Relaxed structures from a DFT study of an adatom of Cu on free-standing monolayer 2H-WS2

They can include metastable forms and reference structures, such as a clean host or a free molecule. Learned potentials proposed many of the starting structures, and made any amorphous part.

A slab (CuS72W36, charge -1), relaxed in r2SCAN+rVV10:
109
Lattice="19.0199 0 0 -9.5099 16.4717 0 0 0 19" pbc="T T F"
S -0.001 1.81 7.237
S 3.161 1.825 7.249
S 6.338 1.832 7.23
S 9.51 1.83 7.23
S 12.682 1.833 7.233
S -1.587 4.559 7.244
S 1.585 4.56 7.242
S 4.756 4.572 7.23
S 7.926 4.575 7.229
S 11.095 4.575 7.231
S 14.263 4.571 7.234
S -3.17 7.316 7.234
S -0.001 7.313 7.235
S 3.169 7.317 7.232
S 6.34 7.32 7.23
S 9.51 7.32 7.231
S 12.68 7.32 7.233
S -4.758 10.067 7.234
S -1.586 10.064 7.232
S 1.585 10.065 7.232
S 4.758 10.067 7.232
S 7.929 10.066 7.232
S 11.091 10.065 7.233
S -6.354 12.816 7.243
S -3.176 12.813 7.234
S 0 12.811 7.232
S 3.176 12.814 7.234
S 6.353 12.817 7.242
S -7.943 15.565 7.237
S -4.768 15.564 7.241
S -1.588 15.557 7.231
S 1.588 15.557 7.232
S 4.767 15.565 7.242
S 7.941 15.566 7.237
S 15.858 1.825 7.252
S 9.509 12.82 7.251
W -0.001 -0.001 8.82
W 6.342 0.006 8.795
W 12.677 0.006 8.797
W -1.568 2.73 8.812
W 1.567 2.73 8.81
W 7.924 2.745 8.792
W 11.096 2.745 8.794
W 14.255 2.75 8.798
W 4.764 2.75 8.794
W 0 5.482 8.8
W 3.177 5.488 8.796
W 6.34 5.488 8.792
W 9.51 5.49 8.793
W 12.679 5.488 8.795
W 15.842 5.488 8.799
W -4.753 8.236 8.796
W -1.586 8.233 8.795
W 1.585 8.233 8.794
W 4.753 8.236 8.793
W 7.926 8.235 8.794
W 11.093 8.236 8.795
W -3.172 10.98 8.795
W 0 10.98 8.793
W 3.171 10.98 8.794
W 6.345 10.975 8.797
W 9.51 10.969 8.797
W 12.675 10.975 8.798
W -7.928 13.747 8.811
W -4.762 13.729 8.799
W -1.586 13.727 8.794
W 1.585 13.727 8.794
W 4.761 13.729 8.799
W 7.928 13.748 8.811
W -6.361 16.463 8.809
W 0 16.469 8.793
W 6.361 16.462 8.811
S 0 1.841 10.437
S 3.175 1.833 10.373
S 6.342 1.835 10.359
S 9.509 1.83 10.356
S 12.676 1.834 10.362
S 15.844 1.832 10.375
S -1.588 4.579 10.365
S 1.588 4.579 10.363
S 4.761 4.574 10.359
S 7.926 4.575 10.355
S 11.092 4.575 10.357
S 14.259 4.574 10.363
S -3.17 7.32 10.359
S 0 7.318 10.357
S 3.17 7.32 10.356
S 6.34 7.319 10.356
S 9.509 7.318 10.356
S 12.678 7.319 10.358
S -4.755 10.065 10.359
S -1.585 10.065 10.356
S 1.585 10.065 10.355
S 4.754 10.065 10.357
S 7.928 10.06 10.361
S 11.091 10.061 10.362
S -6.338 12.807 10.364
S -3.172 12.812 10.357
S 0 12.81 10.355
S 3.171 12.811 10.357
S 6.337 12.806 10.363
S 9.51 12.805 10.374
S -7.914 15.55 10.436
S 7.914 15.55 10.437
S -4.75 15.557 10.362
S -1.585 15.556 10.356
S 1.584 15.555 10.357
S 4.749 15.556 10.364
Cu -9.51 16.47 11.77

A slab (CuS72W36, charge -1, net moment 2 μB), relaxed in r2SCAN+rVV10:
109
Lattice="19.0199 0 0 -9.5099 16.4717 0 0 0 19" pbc="T T F"
S 0 1.817 7.327
S 3.167 1.827 7.307
S 6.339 1.831 7.291
S 9.511 1.831 7.286
S 12.682 1.83 7.291
S 15.854 1.828 7.307
S -1.585 4.565 7.301
S 1.587 4.565 7.301
S 4.756 4.573 7.291
S 7.925 4.574 7.286
S 11.097 4.574 7.286
S 14.266 4.573 7.291
S -3.169 7.317 7.288
S 0.001 7.315 7.29
S 3.17 7.318 7.288
S 6.342 7.32 7.286
S 9.511 7.321 7.286
S 12.68 7.319 7.286
S -4.756 10.067 7.288
S -1.586 10.064 7.286
S 1.587 10.065 7.286
S 4.758 10.067 7.288
S 7.928 10.066 7.292
S 11.094 10.066 7.292
S -6.349 12.814 7.302
S -3.174 12.813 7.291
S 0.001 12.812 7.286
S 3.175 12.813 7.291
S 6.35 12.815 7.302
S 9.51 12.815 7.307
S -7.935 15.562 7.327
S -4.762 15.562 7.301
S -1.587 15.557 7.288
S 1.588 15.557 7.288
S 4.764 15.562 7.302
S 7.937 15.562 7.328
W 9.511 0 8.847
W 7.927 2.746 8.847
W 11.094 2.746 8.847
W 6.342 5.49 8.847
W 9.511 5.49 8.845
W 12.679 5.49 8.848
W -4.754 8.235 8.847
W -1.585 8.235 8.847
W 1.586 8.235 8.847
W 4.756 8.235 8.847
W 7.926 8.234 8.848
W 11.095 8.234 8.848
W -3.169 10.98 8.847
W 0.001 10.98 8.845
W 3.171 10.98 8.847
W -1.584 13.726 8.847
W 1.585 13.726 8.847
W 0.001 -0.001 8.894
W 3.174 0.006 8.872
W 6.344 0.002 8.852
W 12.677 0.002 8.853
W 15.847 0.006 8.873
W 1.593 2.744 8.872
W 4.761 2.748 8.857
W 14.26 2.748 8.857
W 17.428 2.744 8.872
W 0.001 5.489 8.857
W 3.175 5.492 8.852
W 15.847 5.492 8.853
W 6.341 10.976 8.853
W 9.511 10.974 8.857
W 12.681 10.976 8.853
W -4.755 13.727 8.858
W 4.757 13.726 8.858
W 7.93 13.719 8.873
W 11.091 13.719 8.873
S 3.185 1.837 10.433
S 6.349 1.832 10.413
S 9.51 1.831 10.408
S 12.672 1.832 10.413
S 15.837 1.838 10.434
S -1.591 4.588 10.42
S 1.593 4.588 10.42
S 4.762 4.581 10.413
S 7.927 4.575 10.407
S 11.094 4.576 10.407
S 14.259 4.58 10.413
S -3.17 7.324 10.409
S 0.001 7.325 10.41
S 3.171 7.324 10.409
S 6.342 7.32 10.408
S 9.511 7.318 10.407
S 12.68 7.319 10.408
S -4.751 10.063 10.409
S -1.584 10.065 10.406
S 1.586 10.066 10.406
S 4.753 10.063 10.409
S 7.924 10.057 10.413
S 11.098 10.057 10.413
S -6.332 12.798 10.42
S -3.165 12.808 10.41
S 0 12.81 10.406
S 3.166 12.808 10.41
S 6.333 12.798 10.421
S 9.511 12.795 10.434
S -4.74 15.556 10.42
S -1.581 15.555 10.409
S 1.582 15.555 10.409
S 4.741 15.556 10.42
S 0.001 1.882 10.473
S -7.878 15.53 10.473
S 7.88 15.529 10.473
Cu 0 -0.001 11.714

A slab (CuS72W36, charge -1), relaxed in HSE06:
109
Lattice="18.9535 0 0 -9.4768 16.4142 0 0 0 19" pbc="T T F"
S 0 1.807 7.114
S 3.151 1.82 7.13
S 6.316 1.827 7.116
S 9.477 1.824 7.114
S 12.639 1.827 7.117
S 15.802 1.82 7.131
S -1.58 4.542 7.127
S 1.58 4.542 7.126
S 4.74 4.556 7.116
S 7.898 4.56 7.114
S 11.057 4.56 7.115
S 14.214 4.556 7.118
S -3.159 7.29 7.118
S 0 7.287 7.117
S 3.159 7.29 7.116
S 6.318 7.295 7.114
S 9.477 7.295 7.115
S 12.636 7.295 7.116
S -4.743 10.032 7.117
S -1.581 10.029 7.114
S 1.581 10.029 7.113
S 4.743 10.033 7.115
S 7.902 10.031 7.116
S 11.053 10.031 7.117
S -6.333 12.774 7.126
S -3.166 12.77 7.116
S 0 12.768 7.113
S 3.166 12.77 7.115
S 6.334 12.774 7.125
S 9.477 12.775 7.13
S -7.912 15.51 7.114
S -4.753 15.511 7.125
S -1.583 15.505 7.115
S 1.584 15.505 7.115
S 4.753 15.512 7.125
S 7.912 15.511 7.112
W -0.001 -0.001 8.693
W 6.318 0.005 8.675
W 9.477 -0.001 8.671
W 12.636 0.006 8.676
W -1.564 2.717 8.688
W 1.564 2.716 8.687
W 4.745 2.739 8.675
W 7.898 2.736 8.672
W 11.056 2.736 8.673
W 14.209 2.739 8.676
W 0 5.464 8.679
W 3.164 5.468 8.676
W 6.318 5.471 8.673
W 9.477 5.471 8.672
W 12.635 5.471 8.675
W 15.79 5.468 8.678
W -4.738 8.207 8.675
W -1.579 8.205 8.673
W 1.579 8.205 8.672
W 4.738 8.207 8.672
W 7.898 8.207 8.673
W 11.056 8.207 8.674
W -3.161 10.944 8.672
W 0 10.942 8.67
W 3.161 10.944 8.671
W 6.324 10.94 8.676
W 9.477 10.935 8.676
W 12.631 10.94 8.677
W -7.906 13.701 8.687
W -4.744 13.682 8.678
W -1.581 13.68 8.671
W 1.582 13.68 8.671
W 4.745 13.682 8.677
W 7.906 13.703 8.686
W -6.342 16.41 8.687
W 6.343 16.409 8.687
S 3.164 1.826 10.25
S 6.32 1.828 10.234
S 9.477 1.824 10.231
S 12.634 1.828 10.235
S -1.579 4.557 10.239
S 1.58 4.557 10.237
S 4.744 4.558 10.234
S 7.898 4.56 10.23
S 11.055 4.56 10.231
S 14.21 4.558 10.237
S -3.158 7.295 10.233
S 0.001 7.293 10.232
S 3.159 7.294 10.231
S 6.318 7.295 10.232
S 9.476 7.293 10.231
S 12.635 7.295 10.234
S -4.738 10.032 10.232
S -1.579 10.031 10.229
S 1.58 10.031 10.228
S 4.739 10.032 10.23
S 7.9 10.027 10.235
S 11.053 10.027 10.236
S -6.319 12.768 10.237
S -3.16 12.768 10.231
S 0 12.766 10.227
S 3.161 12.768 10.23
S 6.32 12.768 10.236
S 9.476 12.761 10.25
S -4.74 15.504 10.236
S -1.58 15.502 10.23
S 1.58 15.502 10.23
S 4.74 15.503 10.237
S 0 1.809 10.303
S 15.79 1.826 10.25
S -7.909 15.509 10.302
S 7.91 15.51 10.304
Cu 0.002 0.006 11.888

A slab (CuS72W36, charge -2, net moment 3 μB), relaxed in r2SCAN+rVV10:
109
Lattice="19.0199 0 0 -9.5099 16.4717 0 0 0 19" pbc="T T F"
S 0.003 1.832 6.875
S 3.172 1.83 6.876
S 6.342 1.83 6.875
S 9.512 1.83 6.874
S 12.681 1.83 6.876
S 15.85 1.832 6.875
S -1.583 4.574 6.877
S 1.587 4.575 6.876
S 4.757 4.575 6.874
S 7.927 4.575 6.875
S 11.097 4.575 6.874
S 14.266 4.575 6.876
S -3.168 7.32 6.875
S 0.002 7.32 6.875
S 3.172 7.32 6.875
S 6.342 7.32 6.875
S 9.512 7.32 6.875
S 12.682 7.321 6.875
S -4.754 10.066 6.875
S -1.583 10.066 6.875
S 1.587 10.066 6.875
S 4.757 10.065 6.877
S 7.927 10.065 6.877
S 11.097 10.065 6.877
S -6.34 12.812 6.878
S -3.169 12.811 6.875
S 0.002 12.811 6.875
S 3.173 12.812 6.877
S 6.34 12.809 6.876
S 9.513 12.809 6.876
S -7.921 15.556 6.876
S -4.753 15.556 6.877
S -1.583 15.556 6.875
S 1.586 15.556 6.877
S 4.754 15.556 6.876
S 7.927 15.556 6.884
W 0.013 0.006 8.433
W 3.172 0 8.434
W 6.344 0 8.433
W 9.51 0 8.433
W 12.681 0.001 8.434
W 15.84 0.006 8.433
W -1.583 2.744 8.435
W 1.588 2.745 8.434
W 4.758 2.745 8.433
W 7.927 2.744 8.432
W 11.096 2.745 8.432
W 14.265 2.745 8.434
W -3.167 5.491 8.433
W 0.001 5.491 8.433
W 3.173 5.491 8.432
W 6.341 5.491 8.432
W 9.513 5.491 8.432
W 12.68 5.491 8.432
W -4.753 8.235 8.433
W -1.583 8.234 8.432
W 1.587 8.235 8.432
W 4.757 8.233 8.433
W 7.927 8.234 8.433
W 11.097 8.233 8.433
W -6.337 10.981 8.434
W -3.169 10.981 8.433
W 0.003 10.981 8.432
W 3.17 10.981 8.434
W 6.342 10.98 8.434
W 9.511 10.98 8.435
W -7.924 13.727 8.436
W -4.753 13.725 8.434
W -1.583 13.726 8.433
W 1.586 13.724 8.433
W 4.758 13.727 8.436
W 7.927 13.713 8.433
S 0.003 1.833 9.995
S 3.174 1.831 9.992
S 6.342 1.83 9.99
S 9.511 1.83 9.99
S 12.679 1.831 9.991
S 15.85 1.833 9.995
S -1.583 4.576 9.991
S 1.588 4.577 9.99
S 4.757 4.575 9.99
S 7.927 4.575 9.989
S 11.096 4.575 9.99
S 14.266 4.577 9.99
S -3.168 7.321 9.99
S 0.002 7.321 9.99
S 3.171 7.32 9.99
S 6.342 7.319 9.99
S 9.512 7.319 9.99
S 12.682 7.32 9.99
S -4.753 10.065 9.991
S -1.583 10.065 9.989
S 1.586 10.065 9.99
S 4.756 10.064 9.99
S 7.927 10.063 9.992
S 11.098 10.064 9.991
S -6.338 12.811 9.992
S -3.168 12.81 9.991
S 0.001 12.81 9.99
S 3.171 12.811 9.991
S 6.34 12.808 9.996
S 9.513 12.808 9.996
S -7.92 15.556 9.996
S -4.751 15.556 9.991
S -1.583 15.556 9.991
S 1.585 15.556 9.99
S 4.753 15.556 9.995
S 7.927 15.556 9.97
Cu 7.963 15.558 12.126

A slab (CuS72W36, charge -2, net moment 1 μB), relaxed in r2SCAN+rVV10:
109
Lattice="19.0199 0 0 -9.5099 16.4717 0 0 0 19" pbc="T T F"
S 3.161 1.828 7.149
S 6.332 1.835 7.143
S 9.502 1.835 7.137
S 12.672 1.835 7.142
S 15.843 1.828 7.148
S 4.745 4.582 7.142
S 7.915 4.581 7.138
S 11.088 4.581 7.137
S 14.26 4.582 7.142
S -3.177 7.326 7.149
S -0.008 7.325 7.15
S 3.16 7.327 7.149
S 6.331 7.328 7.142
S 9.502 7.328 7.143
S 12.673 7.328 7.142
S 7.923 10.075 7.148
S 11.081 10.074 7.148
S -0.008 12.817 7.149
S -4.769 15.566 7.149
S -1.595 15.559 7.142
S 1.578 15.559 7.142
S 4.753 15.565 7.148
S -0.007 1.815 7.173
S -1.591 4.569 7.155
S 1.575 4.569 7.155
S -4.771 10.081 7.156
S -1.596 10.073 7.151
S 1.579 10.072 7.15
S 4.756 10.081 7.155
S -6.368 12.827 7.175
S -3.19 12.819 7.155
S 3.173 12.82 7.154
S 6.351 12.826 7.174
S 9.502 12.841 7.173
S -7.953 15.55 7.172
S 7.937 15.55 7.172
W 3.156 0.001 8.701
W 6.335 0.006 8.703
W 9.502 0.006 8.701
W 12.669 0.006 8.702
W 15.848 0.001 8.7
W 1.584 2.739 8.719
W 17.421 2.74 8.719
W 4.748 2.753 8.703
W 7.919 2.752 8.698
W 11.085 2.752 8.698
W 14.255 2.753 8.702
W -0.008 5.495 8.712
W 3.163 5.494 8.707
W 6.332 5.496 8.701
W 9.502 5.493 8.698
W 12.672 5.496 8.701
W 15.841 5.494 8.707
W -1.592 8.241 8.709
W 1.576 8.242 8.709
W 4.749 8.241 8.707
W 7.915 8.239 8.703
W 11.089 8.239 8.703
W 14.255 8.242 8.707
W -3.18 10.989 8.713
W -0.008 10.986 8.709
W 3.163 10.989 8.712
W 6.347 10.985 8.719
W 9.502 10.994 8.701
W 12.657 10.984 8.719
W -4.768 13.744 8.719
W -1.596 13.732 8.707
W 1.58 13.732 8.707
W 4.753 13.743 8.719
W 7.932 13.74 8.76
W 11.071 13.741 8.761
W 9.502 16.461 8.76
S -0.008 1.847 10.295
S 3.174 1.831 10.274
S 6.337 1.838 10.259
S 9.502 1.839 10.26
S 12.667 1.838 10.258
S 15.83 1.831 10.273
S -1.597 4.578 10.269
S 1.58 4.578 10.269
S 4.75 4.581 10.265
S 7.918 4.58 10.26
S 11.085 4.579 10.259
S 14.254 4.581 10.265
S -3.179 7.325 10.266
S -0.008 7.327 10.271
S 3.163 7.325 10.266
S 6.334 7.323 10.265
S 9.502 7.322 10.258
S 12.67 7.323 10.265
S -4.767 10.071 10.27
S -1.593 10.071 10.271
S 1.577 10.071 10.27
S 4.751 10.071 10.269
S 7.927 10.063 10.275
S 11.077 10.062 10.275
S -6.34 12.811 10.295
S -3.179 12.82 10.271
S -0.008 12.82 10.266
S 3.162 12.821 10.27
S 6.323 12.81 10.295
S -4.76 15.576 10.275
S -1.592 15.564 10.265
S 1.576 15.564 10.264
S 4.745 15.575 10.273
S 9.502 12.831 10.355
S -7.945 15.555 10.355
S 7.928 15.555 10.354
Cu 9.502 14.648 11.863

A slab (CuS72W36, charge -2, net moment 1 μB), relaxed in r2SCAN+rVV10:
109
Lattice="19.0199 0 0 -9.5099 16.4717 0 0 0 19" pbc="T T F"
S 0.001 1.808 7.233
S 3.163 1.825 7.241
S 6.337 1.832 7.22
S 9.511 1.829 7.218
S 12.685 1.832 7.22
S 15.859 1.825 7.241
S -1.584 4.558 7.233
S 1.586 4.558 7.232
S 4.756 4.571 7.22
S 7.926 4.575 7.217
S 11.095 4.576 7.217
S 14.266 4.571 7.22
S -3.169 7.316 7.22
S 0.001 7.311 7.223
S 3.171 7.316 7.22
S 6.34 7.321 7.218
S 9.511 7.32 7.217
S 12.682 7.321 7.219
S -4.758 10.068 7.22
S -1.585 10.065 7.219
S 1.586 10.066 7.219
S 4.76 10.068 7.22
S 7.93 10.068 7.22
S 11.092 10.068 7.22
S -6.354 12.819 7.233
S -3.177 12.816 7.223
S 0.001 12.811 7.219
S 3.179 12.816 7.223
S 6.356 12.819 7.233
S 9.51 12.82 7.241
S -7.943 15.567 7.233
S -4.769 15.565 7.233
S -1.588 15.559 7.22
S 1.59 15.559 7.22
S 4.77 15.565 7.233
S 7.945 15.567 7.231
W 0 -0.001 8.815
W 6.342 0.005 8.783
W 12.679 0.006 8.783
W -1.567 2.73 8.801
W 1.569 2.731 8.8
W 7.924 2.747 8.778
W 11.098 2.747 8.778
W 4.765 2.75 8.783
W 14.256 2.751 8.783
W 0.001 5.48 8.787
W 3.177 5.488 8.783
W 6.342 5.488 8.778
W 9.511 5.49 8.776
W 12.68 5.487 8.778
W 15.845 5.488 8.783
W -4.751 8.237 8.778
W -1.587 8.235 8.779
W 1.588 8.235 8.779
W 4.753 8.237 8.778
W 7.928 8.236 8.778
W 11.093 8.237 8.778
W -3.171 10.979 8.779
W 0.001 10.981 8.777
W 3.173 10.979 8.779
W 6.345 10.976 8.783
W 9.511 10.97 8.783
W 12.676 10.977 8.784
W -7.928 13.747 8.801
W -4.763 13.731 8.787
W -1.583 13.729 8.779
W 1.585 13.729 8.779
W 4.764 13.731 8.787
W 7.93 13.749 8.801
W -6.36 16.464 8.801
W 0.001 16.468 8.778
W 6.363 16.463 8.801
S 6.344 1.835 10.344
S 9.511 1.83 10.338
S 12.678 1.836 10.344
S -1.587 4.58 10.35
S 1.589 4.579 10.35
S 4.762 4.575 10.344
S 7.928 4.577 10.337
S 11.093 4.577 10.337
S 14.259 4.575 10.344
S -3.17 7.321 10.34
S 0.001 7.318 10.339
S 3.172 7.321 10.34
S 6.341 7.32 10.338
S 9.511 7.317 10.337
S 12.68 7.32 10.338
S -4.754 10.064 10.34
S -1.583 10.066 10.338
S 1.585 10.066 10.338
S 4.756 10.065 10.34
S 7.929 10.06 10.344
S 11.093 10.06 10.344
S -3.171 12.812 10.339
S 0.001 12.81 10.338
S 3.173 12.812 10.339
S 6.339 12.807 10.35
S -4.749 15.557 10.35
S -1.583 15.557 10.34
S 1.585 15.557 10.34
S 4.751 15.557 10.35
S 0.001 1.841 10.424
S 3.179 1.835 10.361
S 15.843 1.834 10.361
S -6.337 12.806 10.35
S 9.511 12.802 10.361
S -7.914 15.551 10.424
S 7.916 15.551 10.425
Cu 19.018 -0.001 11.783

A slab (CuS72W36, charge +1), relaxed in HSE06:
109
Lattice="18.9535 0 0 -9.4768 16.4142 0 0 0 19" pbc="T T F"
S 0 1.817 7.344
S 3.16 1.824 7.314
S 6.317 1.825 7.298
S 9.477 1.825 7.291
S 12.638 1.825 7.298
S 15.794 1.824 7.314
S -1.581 4.553 7.308
S 1.581 4.553 7.308
S 4.739 4.557 7.298
S 7.898 4.559 7.291
S 11.056 4.559 7.291
S 14.215 4.557 7.298
S -3.159 7.293 7.293
S 0 7.29 7.296
S 3.16 7.293 7.293
S 6.319 7.294 7.291
S 9.477 7.295 7.291
S 12.635 7.294 7.291
S -4.74 10.031 7.293
S -1.58 10.03 7.29
S 1.581 10.03 7.29
S 4.74 10.031 7.293
S 7.9 10.031 7.298
S 11.054 10.031 7.298
S -6.323 12.768 7.308
S -3.163 12.769 7.296
S 0 12.767 7.29
S 3.164 12.769 7.296
S 6.324 12.768 7.308
S 9.477 12.766 7.314
S -7.903 15.505 7.344
S -4.742 15.506 7.308
S -1.58 15.503 7.293
S 1.581 15.503 7.293
S 4.743 15.506 7.308
S 7.903 15.505 7.344
W 9.477 5.471 8.85
W 0 10.943 8.848
W 0 0 8.896
W 3.174 0.01 8.882
W 6.324 0.001 8.858
W 9.477 0.001 8.85
W 12.63 0.001 8.858
W 15.78 0.01 8.881
W 1.596 2.743 8.882
W 4.745 2.739 8.865
W 7.9 2.737 8.852
W 11.054 2.737 8.852
W 14.209 2.739 8.865
W 17.358 2.743 8.882
W -3.163 5.475 8.858
W 0 5.472 8.863
W 3.163 5.475 8.858
W 6.321 5.472 8.852
W 12.633 5.472 8.852
W -4.739 8.206 8.85
W -1.58 8.207 8.851
W 1.58 8.207 8.851
W 4.74 8.206 8.85
W 7.898 8.204 8.852
W 11.056 8.204 8.852
W -6.316 10.937 8.858
W -3.159 10.942 8.851
W 3.159 10.942 8.851
W 6.317 10.937 8.858
W 9.477 10.936 8.865
W -4.737 13.678 8.863
W -1.578 13.679 8.851
W 1.579 13.679 8.851
W 4.738 13.678 8.863
W 7.899 13.66 8.882
W 11.055 13.66 8.882
S 3.178 1.835 10.436
S 6.33 1.826 10.417
S 9.477 1.824 10.41
S 12.624 1.826 10.417
S 15.776 1.835 10.436
S -1.589 4.58 10.425
S 1.589 4.58 10.425
S 4.746 4.568 10.417
S 7.9 4.561 10.41
S 11.054 4.561 10.41
S 14.208 4.568 10.417
S -3.161 7.301 10.411
S 0 7.302 10.413
S 3.161 7.301 10.411
S 6.319 7.295 10.41
S 9.477 7.292 10.41
S 12.635 7.295 10.41
S -4.733 10.026 10.411
S -1.578 10.031 10.408
S 1.578 10.031 10.408
S 4.734 10.026 10.411
S 7.894 10.019 10.417
S 11.06 10.019 10.417
S -6.304 12.747 10.425
S 6.305 12.747 10.425
S 9.477 12.744 10.436
S -3.152 12.763 10.413
S 0 12.765 10.408
S 3.153 12.763 10.413
S -4.715 15.5 10.425
S -1.572 15.501 10.411
S 1.573 15.501 10.411
S 4.715 15.5 10.425
S 0 1.891 10.454
S -7.838 15.468 10.454
S 7.839 15.468 10.454
Cu 0 -0.001 11.71

A slab (CuS72W36, net moment 1 μB), relaxed in HSE06:
109
Lattice="18.9535 0 0 -9.4768 16.4142 0 0 0 19" pbc="T T F"
S 0 1.814 7.228
S 3.158 1.823 7.216
S 6.317 1.825 7.206
S 9.477 1.823 7.202
S 12.637 1.825 7.206
S 15.796 1.823 7.216
S -1.58 4.55 7.214
S 1.581 4.55 7.214
S 4.739 4.557 7.206
S 7.898 4.559 7.202
S 11.057 4.559 7.202
S 14.215 4.557 7.206
S -3.159 7.293 7.204
S 0 7.289 7.206
S 3.159 7.293 7.204
S 6.318 7.295 7.202
S 9.477 7.295 7.202
S 12.636 7.295 7.202
S -4.74 10.031 7.204
S -1.58 10.03 7.203
S 1.581 10.03 7.203
S 4.741 10.031 7.204
S 7.899 10.031 7.206
S 11.055 10.031 7.206
S -6.326 12.77 7.214
S -3.163 12.769 7.206
S 0 12.767 7.203
S 3.164 12.769 7.206
S 6.327 12.77 7.214
S 9.477 12.768 7.217
S -7.905 15.506 7.228
S -4.745 15.507 7.214
S -1.581 15.503 7.204
S 1.582 15.503 7.204
S 4.746 15.507 7.214
S 7.905 15.506 7.228
W 0 -0.001 8.791
W 3.16 0.007 8.779
W 6.32 0.002 8.765
W 9.477 0 8.761
W 12.634 0.002 8.765
W 15.794 0.007 8.779
W 1.587 2.732 8.779
W 4.743 2.738 8.767
W 7.899 2.736 8.761
W 11.055 2.736 8.761
W 14.211 2.738 8.768
W 17.368 2.732 8.779
W 0 5.468 8.769
W 3.162 5.472 8.765
W 6.32 5.472 8.761
W 9.477 5.471 8.759
W 12.634 5.472 8.761
W 15.792 5.472 8.766
W -4.738 8.206 8.761
W -1.579 8.206 8.762
W 1.58 8.206 8.761
W 4.739 8.206 8.761
W 7.898 8.205 8.761
W 11.057 8.205 8.761
W -3.159 10.943 8.761
W 0 10.942 8.76
W 3.16 10.943 8.761
W 6.319 10.939 8.765
W 9.477 10.937 8.768
W 12.635 10.939 8.765
W -4.74 13.679 8.769
W -1.58 13.678 8.761
W 1.58 13.678 8.761
W 4.741 13.679 8.769
W 7.904 13.674 8.779
W 11.05 13.674 8.779
S 3.173 1.831 10.34
S 6.324 1.826 10.323
S 9.477 1.824 10.319
S 12.63 1.826 10.323
S 15.781 1.831 10.34
S -1.583 4.567 10.328
S 1.584 4.567 10.328
S 4.744 4.563 10.323
S 7.899 4.56 10.318
S 11.055 4.56 10.319
S 14.21 4.563 10.323
S -3.159 7.297 10.321
S 0 7.297 10.321
S 3.16 7.297 10.321
S 6.319 7.295 10.32
S 9.477 7.293 10.319
S 12.636 7.295 10.32
S -4.736 10.029 10.321
S -1.579 10.031 10.319
S 1.579 10.031 10.318
S 4.737 10.029 10.32
S 7.897 10.024 10.323
S 11.057 10.024 10.323
S -6.313 12.758 10.328
S -3.157 12.765 10.321
S 0 12.766 10.318
S 3.157 12.765 10.321
S 6.313 12.758 10.328
S 9.477 12.751 10.34
S -4.729 15.502 10.328
S -1.577 15.501 10.32
S 1.577 15.501 10.32
S 4.73 15.502 10.328
S 0.001 1.851 10.37
S -7.872 15.488 10.37
S 7.873 15.488 10.37
Cu 0 -0.001 11.798

A slab (CuS72W36, charge -1, net moment 2 μB), relaxed in HSE06:
109
Lattice="18.9535 0 0 -9.4768 16.4142 0 0 0 19" pbc="T T F"
S 0 1.813 7.242
S 3.157 1.822 7.227
S 6.318 1.824 7.213
S 9.478 1.824 7.209
S 12.637 1.824 7.213
S 15.798 1.822 7.227
S -1.581 4.549 7.222
S 1.581 4.549 7.222
S 4.739 4.558 7.213
S 7.897 4.558 7.208
S 11.058 4.559 7.208
S 14.215 4.559 7.213
S -3.158 7.293 7.21
S 0 7.29 7.213
S 3.158 7.292 7.21
S 6.318 7.294 7.209
S 9.477 7.295 7.208
S 12.635 7.295 7.209
S -4.74 10.033 7.211
S -1.581 10.03 7.209
S 1.581 10.03 7.209
S 4.74 10.033 7.211
S 7.898 10.03 7.213
S 11.055 10.031 7.213
S -6.327 12.77 7.223
S -3.163 12.769 7.213
S 0 12.768 7.209
S 3.163 12.769 7.213
S 6.327 12.77 7.223
S 9.477 12.769 7.227
S -7.906 15.507 7.242
S -4.746 15.508 7.223
S -1.581 15.503 7.211
S 1.583 15.503 7.211
S 4.747 15.508 7.223
S 7.906 15.507 7.242
W 0 0 8.805
W 3.161 0.007 8.787
W 6.321 0.002 8.77
W 9.477 0 8.765
W 12.634 0.002 8.77
W 15.793 0.006 8.787
W 1.587 2.734 8.787
W 4.745 2.739 8.772
W 7.899 2.736 8.765
W 11.056 2.736 8.765
W 14.21 2.739 8.773
W 17.368 2.734 8.787
W 0 5.469 8.774
W 3.162 5.472 8.77
W 6.32 5.471 8.765
W 9.477 5.471 8.763
W 12.635 5.472 8.765
W 15.792 5.473 8.77
W -4.738 8.207 8.764
W -1.58 8.207 8.765
W 1.58 8.207 8.765
W 4.738 8.207 8.764
W 7.898 8.205 8.765
W 11.056 8.205 8.765
W -3.159 10.943 8.765
W 0 10.943 8.763
W 3.159 10.942 8.765
W 6.318 10.939 8.77
W 9.476 10.935 8.772
W 12.635 10.939 8.77
W -4.74 13.679 8.774
W -1.579 13.679 8.765
W 1.58 13.679 8.765
W 4.74 13.679 8.774
W 7.902 13.673 8.787
W 11.051 13.673 8.787
S 3.174 1.832 10.343
S 6.326 1.826 10.325
S 9.478 1.825 10.32
S 12.629 1.826 10.325
S 15.782 1.832 10.343
S -1.585 4.57 10.331
S 1.586 4.569 10.331
S 4.745 4.564 10.325
S 7.899 4.56 10.319
S 11.056 4.56 10.319
S 14.21 4.565 10.325
S -3.159 7.298 10.321
S 0 7.299 10.322
S 3.159 7.297 10.321
S 6.319 7.294 10.32
S 9.477 7.293 10.319
S 12.635 7.295 10.32
S -4.736 10.029 10.321
S -1.579 10.031 10.319
S 1.579 10.031 10.319
S 4.736 10.029 10.321
S 7.895 10.022 10.325
S 11.058 10.023 10.325
S 9.477 12.75 10.343
S -6.312 12.756 10.331
S -3.155 12.765 10.322
S 0 12.766 10.319
S 3.156 12.764 10.322
S 6.312 12.756 10.331
S -4.727 15.502 10.331
S -1.576 15.501 10.322
S 1.578 15.501 10.322
S 4.727 15.502 10.332
S 0.001 1.859 10.374
S -7.866 15.484 10.373
S 7.867 15.484 10.374
Cu 0.001 0 11.792
